Relaxed point defects in S4RbKLa2 (Pnma)

Each is one defect in a periodic cell, named by the atoms that it adds and removes. Nearby atoms may have rearranged, and its site needn't be the most stable one. Unless it was free, the lattice is the bulk crystal's, which may come from another functional.

Ca in place of one La atom (CaK8La15Rb8S32, charge +1), loosely relaxed in r2SCAN+rVV10:
64
Lattice="-7.4007 0 8.5468 7.4007 0 8.5468 0 14.9784 0" pbc="T T T"
Rb -0.624 3.756 1.085
S -0.637 9.029 1.076
S -0.781 13.372 1.081
La -1.905 0.004 3.194
S 0.615 5.972 3.219
La -1.852 7.486 3.206
K 0.636 11.194 3.155
S 0.518 1.569 3.338
S 4.388 1.518 5.228
S -0.543 13.377 5.223
K -0.618 3.802 5.344
S 4.327 5.928 5.341
La 1.858 7.491 5.339
S -0.608 9.012 5.32
Rb -3.047 11.219 5.331
La 1.959 14.968 5.264
S -3.03 1.563 5.369
S -3.08 5.954 5.368
Rb 4.317 11.224 5.353
La -1.465 0.027 7.258
K -4.385 3.761 7.416
La 5.557 0.011 7.471
S 0.783 1.625 7.475
K 3.154 3.782 7.459
S 0.638 5.941 7.463
La -1.831 7.488 7.476
La 5.573 7.472 7.47
S 3.116 8.997 7.495
S -4.288 9.075 7.511
Rb 0.663 11.196 7.455
S 3.088 13.474 7.492
S -4.083 14.112 8.053
S -3.469 0.88 9.133
S 4.306 1.53 9.59
Rb -0.591 3.765 9.604
S -3.103 5.909 9.579
S 4.297 5.976 9.597
La -5.563 7.493 9.609
La 1.834 7.5 9.612
S -0.645 9.036 9.636
K 4.266 11.208 9.624
S -0.573 13.433 9.562
La 1.895 14.956 9.641
K -3.051 11.216 9.693
Ca -5.992 14.973 9.852
Rb -4.372 3.73 11.726
Rb 3.086 3.758 11.744
S -4.317 9.018 11.724
S 3.074 9.043 11.738
K 0.637 11.205 11.744
S -4.36 13.408 11.727
La -1.861 14.804 11.734
S 0.532 1.51 11.762
S 0.611 5.963 11.773
La -1.852 7.478 11.75
S 3.02 13.467 11.861
La 1.831 0.172 13.916
K -0.632 3.766 13.901
La 1.857 7.504 13.894
S -0.602 9.022 13.868
S -0.532 13.456 13.862
S 0.564 1.553 16.04
S 0.648 5.949 16.002
Rb 0.606 11.242 16.061

Ca in place of one La atom (CaK16La31Rb16S64, charge -1), relaxed in r2SCAN+rVV10:
128
Lattice="-14.8015 0 -8.5468 -14.8015 0 8.5468 0 14.9784 -8.5468" pbc="T T T"
Ca -12.962 14.977 -16.026
K -14.179 11.285 -13.919
S -11.738 13.434 -13.904
La -16.617 14.977 -13.916
La -9.314 14.976 -13.916
S -15.402 9.013 -11.77
Rb -17.878 11.247 -11.758
Rb -10.484 11.254 -11.764
S -15.408 13.452 -11.764
S -8.004 13.463 -11.77
S -14.168 5.952 -9.63
La -16.642 7.485 -9.614
S -19.104 9.014 -9.599
S -11.701 9.016 -9.6
Rb -21.587 11.247 -9.615
Rb -14.175 11.249 -9.62
Rb -6.78 11.247 -9.616
S -19.103 13.457 -9.595
S -11.702 13.462 -9.599
S -4.303 13.462 -9.6
S -17.91 1.531 -7.5
Rb -15.4 3.715 -7.48
S -17.898 5.968 -7.494
S -10.503 5.973 -7.496
La -20.36 7.496 -7.479
La -12.959 7.5 -7.479
La -5.559 7.496 -7.48
S -22.838 9.033 -7.463
S -15.436 9.042 -7.462
S -8.035 9.036 -7.462
K -25.321 11.281 -7.474
K -17.895 11.252 -7.468
K -10.495 11.255 -7.47
K -3.08 11.264 -7.47
S -22.832 13.426 -7.458
S -15.439 13.433 -7.461
S -8.037 13.436 -7.463
S -0.646 13.431 -7.461
La -12.961 14.974 -7.48
La -5.552 14.971 -7.48
Rb -11.741 3.714 -5.366
S -26.537 9.03 -5.361
S -19.138 9.038 -5.357
S -11.735 9.04 -5.357
S -4.336 9.036 -5.359
S -19.136 13.434 -5.361
S -11.735 13.437 -5.361
S -4.339 13.438 -5.358
S -21.603 1.524 -5.327
S -14.211 1.53 -5.316
Rb -19.119 3.734 -5.341
S -21.601 5.967 -5.326
S -14.201 5.977 -5.327
S -6.801 5.969 -5.327
La -24.064 7.494 -5.343
La -16.658 7.498 -5.342
La -9.263 7.494 -5.343
La -1.857 7.498 -5.343
K -21.603 11.255 -5.34
K -14.189 11.256 -5.334
K -6.793 11.254 -5.34
La -9.265 14.971 -5.334
La -12.947 0.007 -3.262
La -20.346 0.005 -3.204
La -5.545 0.006 -3.206
S -17.873 1.543 -3.186
S -25.264 1.553 -3.194
S -10.467 1.557 -3.184
K -22.815 3.723 -3.199
K -15.406 3.718 -3.216
K -8.015 3.726 -3.215
S -25.269 5.942 -3.187
S -17.867 5.947 -3.189
S -10.469 5.941 -3.193
S -3.066 5.946 -3.189
La -27.744 7.485 -3.206
La -20.344 7.484 -3.204
La -12.943 7.485 -3.205
La -5.542 7.484 -3.206
S -22.804 9.01 -3.223
S -15.401 9.015 -3.218
S -8.003 9.009 -3.222
Rb -17.878 11.248 -3.199
Rb -10.484 11.253 -3.196
S -15.404 13.449 -3.228
S -8.002 13.46 -3.224
La -16.64 0.01 -1.076
La -9.249 0.005 -1.079
S -21.568 1.543 -1.087
S -14.168 1.543 -1.085
S -6.769 1.549 -1.086
S -28.976 1.551 -1.093
K -19.112 3.727 -1.08
K -11.716 3.726 -1.085
K -4.302 3.726 -1.079
S -21.569 5.944 -1.085
S -14.17 5.943 -1.087
S -6.767 5.943 -1.086
La -24.047 7.482 -1.068
La -16.643 7.487 -1.067
La -9.246 7.482 -1.069
S -19.104 9.013 -1.052
S -11.702 9.006 -1.051
S -11.701 13.457 -1.055
La -24.092 0.004 -1.04
K -26.526 3.697 -1.048
Rb -14.164 11.269 -1.042
La -20.374 0.001 1.069
S -25.299 1.525 1.051
S -17.903 1.521 1.052
S -10.5 1.524 1.051
Rb -22.837 3.727 1.066
Rb -15.425 3.733 1.067
Rb -8.024 3.735 1.066
S -17.902 5.968 1.051
S -10.501 5.963 1.051
La -12.96 7.494 1.068
S -15.434 9.032 1.085
La -16.656 -0.001 3.214
S -21.605 1.519 3.222
S -14.2 1.518 3.221
Rb -19.126 3.734 3.207
Rb -11.73 3.733 3.211
S -14.203 5.967 3.223
La -12.942 0.006 5.398
S -17.87 1.541 5.359
K -15.403 3.715 5.356
La -16.595 0.004 7.504

Ca in place of one La atom (CaK16La31Rb16S64, atomic moments summing to 0.6 μB), relaxed in r2SCAN+rVV10:
128
Lattice="-14.8015 0 -8.5468 -14.8015 0 8.5468 0 14.9784 -8.5468" pbc="T T T"
Ca -12.972 14.975 -16.022
K -14.188 11.27 -13.91
S -11.744 13.454 -13.914
La -16.638 14.967 -13.904
La -9.283 14.977 -13.903
S -15.399 9.011 -11.767
Rb -17.877 11.237 -11.756
Rb -10.483 11.246 -11.758
S -15.403 13.454 -11.76
S -8.004 13.462 -11.767
S -14.165 5.94 -9.632
La -16.643 7.483 -9.617
S -19.102 9.01 -9.597
S -11.701 9.009 -9.596
Rb -21.582 11.238 -9.614
Rb -14.176 11.238 -9.615
Rb -6.779 11.238 -9.613
S -19.103 13.456 -9.598
S -11.7 13.457 -9.597
S -4.302 13.459 -9.596
S -17.906 1.524 -7.497
Rb -15.401 3.718 -7.48
S -17.897 5.968 -7.496
S -10.504 5.965 -7.495
La -20.36 7.494 -7.479
La -12.96 7.494 -7.479
La -5.559 7.493 -7.479
S -22.838 9.034 -7.461
S -15.434 9.031 -7.46
S -8.038 9.028 -7.461
K -17.892 11.239 -7.467
K -10.488 11.237 -7.468
K -3.088 11.245 -7.467
K -25.312 11.267 -7.469
S -22.832 13.429 -7.461
S -15.434 13.43 -7.461
S -8.035 13.431 -7.462
S -0.632 13.441 -7.458
La -20.36 14.975 -7.478
La -12.961 14.973 -7.479
La -5.56 14.972 -7.479
Rb -11.733 3.719 -5.358
S -26.54 9.041 -5.36
S -19.137 9.034 -5.358
S -11.736 9.034 -5.359
S -4.336 9.033 -5.357
S -19.137 13.432 -5.358
S -11.733 13.433 -5.358
S -4.338 13.433 -5.358
S -21.6 1.523 -5.324
S -14.197 1.507 -5.328
Rb -19.121 3.739 -5.34
S -21.602 5.97 -5.325
S -14.199 5.965 -5.326
S -6.8 5.968 -5.325
La -24.06 7.498 -5.34
La -16.663 7.494 -5.34
La -9.259 7.49 -5.338
La -1.86 7.499 -5.339
K -21.598 11.239 -5.338
K -14.19 11.239 -5.337
K -6.792 11.238 -5.341
La -16.659 14.972 -5.34
La -9.257 14.975 -5.345
La -20.342 0.005 -3.205
La -12.944 0.006 -3.231
La -5.541 0.006 -3.203
S -25.264 1.549 -3.196
S -17.866 1.542 -3.186
S -10.465 1.551 -3.183
K -22.812 3.741 -3.206
K -15.409 3.733 -3.21
K -8.01 3.74 -3.21
S -25.272 5.944 -3.19
S -17.868 5.945 -3.188
S -10.471 5.943 -3.188
S -3.066 5.945 -3.189
La -27.744 7.485 -3.205
La -20.344 7.485 -3.204
La -12.943 7.485 -3.205
La -5.542 7.484 -3.205
S -22.804 9.01 -3.22
S -15.398 9.012 -3.222
S -8.003 9.01 -3.221
Rb -17.878 11.239 -3.201
Rb -10.484 11.246 -3.2
S -15.4 13.452 -3.228
S -8.003 13.46 -3.224
La -24.059 0.01 -1.056
La -16.643 0.004 -1.067
La -9.241 0.009 -1.067
S -28.96 1.532 -1.082
S -21.565 1.547 -1.086
S -14.169 1.548 -1.085
S -6.766 1.548 -1.086
K -26.519 3.711 -1.062
K -19.11 3.74 -1.079
K -11.713 3.741 -1.081
K -4.304 3.739 -1.079
S -21.568 5.943 -1.086
S -14.167 5.946 -1.085
S -6.767 5.945 -1.086
La -24.043 7.478 -1.071
La -16.644 7.489 -1.071
La -9.241 7.487 -1.07
S -19.104 9.01 -1.051
S -11.703 9.018 -1.052
Rb -14.172 11.262 -1.048
S -11.707 13.48 -1.039
La -16.611 14.976 -1.049
S -25.314 1.502 1.047
S -10.503 5.973 1.05
S -17.902 1.522 1.052
S -10.504 1.526 1.052
Rb -22.83 3.734 1.067
Rb -15.427 3.742 1.068
Rb -8.024 3.741 1.068
S -17.899 5.972 1.051
La -12.961 7.498 1.067
S -15.434 9.037 1.085
S -21.601 1.52 3.22
S -14.201 1.522 3.22
Rb -19.124 3.74 3.207
Rb -11.728 3.743 3.207
S -14.2 5.973 3.22
K -15.407 3.732 5.344
La -12.944 0.008 5.367
S -17.864 1.54 5.359
